Relaxed structures from a DFT study of SiO adsorbed on Al/Ni-terminated NiAl(110)

They can include metastable forms and reference structures, such as a clean host or a free molecule. Learned potentials proposed many of the starting structures, and made any amorphous part.

A slab (Al32Ni32OSi), relaxed in rev-vdW-DF2 with the first 32 atoms held:
66
Lattice="9.9787 0 0 -3.3262 9.408 0 0 0 22.5" pbc="T T F"
Ni 0 0 6
Al 2.495 0 6
Ni 4.989 0 6
Al 7.484 0 6
Al -0.832 2.352 6
Ni 1.663 2.352 6
Al 4.158 2.352 6
Ni 6.652 2.352 6
Ni -1.663 4.704 6
Al 0.832 4.704 6
Ni 3.326 4.704 6
Al 5.821 4.704 6
Al -2.495 7.056 6
Ni 0 7.056 6
Al 2.495 7.056 6
Ni 4.989 7.056 6
Al 0.832 1.176 8.037
Ni 3.326 1.176 8.037
Al 5.821 1.176 8.037
Ni 8.316 1.176 8.037
Ni 0 3.528 8.037
Al 2.495 3.528 8.037
Ni 4.989 3.528 8.037
Al 7.484 3.528 8.037
Al -0.832 5.88 8.037
Ni 1.663 5.88 8.037
Al 4.158 5.88 8.037
Ni 6.653 5.88 8.037
Ni -1.663 8.232 8.037
Al 0.832 8.232 8.037
Ni 3.326 8.232 8.037
Al 5.821 8.232 8.037
Ni 0.011 0.006 10.031
Ni 1.662 2.349 10.032
Al -0.834 2.362 10.027
Al 0.817 4.714 10.043
Ni 3.329 4.706 10.032
Al 5.825 4.701 10.049
Ni 8.308 4.707 10.031
Ni 4.987 7.043 10.031
Ni -0.005 7.063 10.031
Al 2.484 7.054 10.027
Al -0.827 9.405 10.049
Ni 5.004 0.03 10.104
Ni 6.629 2.328 10.104
Al 4.159 2.351 10.066
Al 7.48 7.059 10.064
Al 4.17 9.399 10.059
Ni 8.384 1.198 11.941
Ni 3.329 8.159 11.941
Ni 3.275 1.229 12.015
Ni -0.03 3.535 11.964
Ni 4.923 3.56 12.016
Ni 1.645 5.905 11.964
Ni 6.64 5.876 11.98
Ni -1.664 8.244 11.98
Al 7.48 3.541 12.147
Al 2.411 3.587 12.105
Al 0.817 8.231 12.147
Al 0.828 1.183 12.182
Al -0.846 5.89 12.168
Al 4.149 5.88 12.183
Al 5.819 8.232 12.164
Al 5.992 1.054 12.357
Si 4.229 2.302 13.834
O 5.547 1.363 14.098

A slab (Al32Ni32OSi), relaxed in rev-vdW-DF2 with the first 32 atoms held:
66
Lattice="9.9787 0 0 -3.3262 9.408 0 0 0 22.5" pbc="T T F"
Ni 0 0 6
Al 2.495 0 6
Ni 4.989 0 6
Al 7.484 0 6
Al -0.832 2.352 6
Ni 1.663 2.352 6
Al 4.158 2.352 6
Ni 6.652 2.352 6
Ni -1.663 4.704 6
Al 0.832 4.704 6
Ni 3.326 4.704 6
Al 5.821 4.704 6
Al -2.495 7.056 6
Ni 0 7.056 6
Al 2.495 7.056 6
Ni 4.989 7.056 6
Al 0.832 1.176 8.037
Ni 3.326 1.176 8.037
Al 5.821 1.176 8.037
Ni 8.316 1.176 8.037
Ni 0 3.528 8.037
Al 2.495 3.528 8.037
Ni 4.989 3.528 8.037
Al 7.484 3.528 8.037
Al -0.832 5.88 8.037
Ni 1.663 5.88 8.037
Al 4.158 5.88 8.037
Ni 6.653 5.88 8.037
Ni -1.663 8.232 8.037
Al 0.832 8.232 8.037
Ni 3.326 8.232 8.037
Al 5.821 8.232 8.037
Ni 6.652 2.344 10.038
Ni 1.663 2.361 10.038
Al 4.157 2.352 10.044
Ni -1.656 4.707 10.038
Al -2.495 7.056 10.044
Al 2.494 7.056 10.047
Ni 6.644 9.405 10.038
Al 2.484 0.007 10.05
Al 7.485 0.002 10.072
Al -0.832 2.352 10.067
Al 0.83 4.703 10.071
Ni 3.315 4.719 10.05
Al 5.83 4.697 10.05
Ni 0.017 7.051 10.05
Ni 4.971 7.062 10.05
Ni 1.674 9.393 10.05
Ni 3.314 1.215 11.968
Ni 8.317 1.181 11.992
Ni -0.004 3.525 11.992
Ni 4.999 3.491 11.968
Ni 6.691 5.883 11.968
Ni -1.703 8.23 11.968
Al 4.25 5.815 12.121
Ni 1.687 5.917 12.056
Ni 3.299 8.197 12.056
Al 0.738 8.298 12.122
Al 0.824 1.181 12.176
Al 5.82 1.163 12.181
Al 2.493 3.543 12.181
Al 7.49 3.524 12.176
Al -0.82 5.885 12.181
Al 5.807 8.228 12.181
Si 2.493 7.056 13.822
O 2.492 7.053 15.36

A slab (Al32Ni32OSi), relaxed in rev-vdW-DF2 with the first 32 atoms held:
66
Lattice="9.9787 0 0 -3.3262 9.408 0 0 0 22.5" pbc="T T F"
Ni 0 0 6
Al 2.495 0 6
Ni 4.989 0 6
Al 7.484 0 6
Al -0.832 2.352 6
Ni 1.663 2.352 6
Al 4.158 2.352 6
Ni 6.652 2.352 6
Ni -1.663 4.704 6
Al 0.832 4.704 6
Ni 3.326 4.704 6
Al 5.821 4.704 6
Al -2.495 7.056 6
Ni 0 7.056 6
Al 2.495 7.056 6
Ni 4.989 7.056 6
Al 0.832 1.176 8.037
Ni 3.326 1.176 8.037
Al 5.821 1.176 8.037
Ni 8.316 1.176 8.037
Ni 0 3.528 8.037
Al 2.495 3.528 8.037
Ni 4.989 3.528 8.037
Al 7.484 3.528 8.037
Al -0.832 5.88 8.037
Ni 1.663 5.88 8.037
Al 4.158 5.88 8.037
Ni 6.653 5.88 8.037
Ni -1.663 8.232 8.037
Al 0.832 8.232 8.037
Ni 3.326 8.232 8.037
Al 5.821 8.232 8.037
Ni -0.001 0.008 10.032
Al 7.481 0.017 10.045
Al 9.137 2.352 10.039
Ni -1.665 4.706 10.025
Al 0.822 4.704 10.046
Ni -0.004 7.052 10.022
Al 2.501 7.067 10.03
Ni 4.995 7.087 10.014
Al 7.481 7.054 10.047
Al -0.857 9.384 10.014
Ni 4.964 0.015 10.062
Ni 1.669 2.348 10.063
Al 4.144 2.361 10.115
Ni 6.625 2.374 10.056
Ni 3.314 4.685 10.104
Al 5.813 4.718 10.073
Ni 1.657 5.918 11.928
Ni 3.268 1.03 12.01
Ni 8.345 1.184 11.974
Ni -0.038 3.516 11.959
Ni 6.671 5.921 11.985
Ni -1.672 8.211 11.967
Ni 3.33 8.243 11.963
Al 5.898 1.163 12.127
Ni 5.076 3.569 12.067
Al 4.171 5.944 12.117
Al 0.823 1.174 12.177
Al 7.503 3.548 12.178
Al 2.384 3.587 12.221
Al -0.826 5.875 12.173
Al 0.84 8.19 12.166
Al 5.825 8.244 12.176
O 3.513 3.647 13.68
Si 4.085 2.074 13.833

A slab (Al32Ni32OSi), relaxed in rev-vdW-DF2 with the first 32 atoms held:
66
Lattice="9.9787 0 0 -3.3262 9.408 0 0 0 22.5" pbc="T T F"
Ni 0 0 6
Al 2.495 0 6
Ni 4.989 0 6
Al 7.484 0 6
Al -0.832 2.352 6
Ni 1.663 2.352 6
Al 4.158 2.352 6
Ni 6.652 2.352 6
Ni -1.663 4.704 6
Al 0.832 4.704 6
Ni 3.326 4.704 6
Al 5.821 4.704 6
Al -2.495 7.056 6
Ni 0 7.056 6
Al 2.495 7.056 6
Ni 4.989 7.056 6
Al 0.832 1.176 8.037
Ni 3.326 1.176 8.037
Al 5.821 1.176 8.037
Ni 8.316 1.176 8.037
Ni 0 3.528 8.037
Al 2.495 3.528 8.037
Ni 4.989 3.528 8.037
Al 7.484 3.528 8.037
Al -0.832 5.88 8.037
Ni 1.663 5.88 8.037
Al 4.158 5.88 8.037
Ni 6.653 5.88 8.037
Ni -1.663 8.232 8.037
Al 0.832 8.232 8.037
Ni 3.326 8.232 8.037
Al 5.821 8.232 8.037
Al 7.477 0.005 10.049
Ni 9.972 0.002 10.034
Al 4.157 2.343 10.027
Ni 1.661 2.357 10.031
Al 0.823 4.708 10.05
Ni 3.31 4.699 10.031
Al -2.488 7.06 10.028
Ni 0.001 7.052 10.031
Ni 4.988 7.071 10.031
Al -0.821 9.4 10.043
Ni 1.667 9.407 10.031
Ni 6.673 2.379 10.105
Al 9.143 2.357 10.066
Al 5.805 4.715 10.059
Ni 8.296 4.678 10.102
Al 2.495 7.055 10.064
Ni 4.914 3.509 11.94
Ni 6.646 5.955 11.943
Ni 8.38 1.147 12.014
Ni 3.352 1.172 11.964
Ni 0.042 3.477 12.021
Ni 1.659 5.87 11.98
Ni -1.65 8.21 11.964
Ni 3.333 8.238 11.98
Al 0.912 1.12 12.106
Al 5.821 1.165 12.146
Al -0.822 5.883 12.148
Al 2.491 3.523 12.183
Al 4.154 5.881 12.164
Al 0.841 8.224 12.169
Al 5.824 8.234 12.182
Al 7.307 3.655 12.363
Si 9.067 2.401 13.835
O 7.742 3.329 14.104
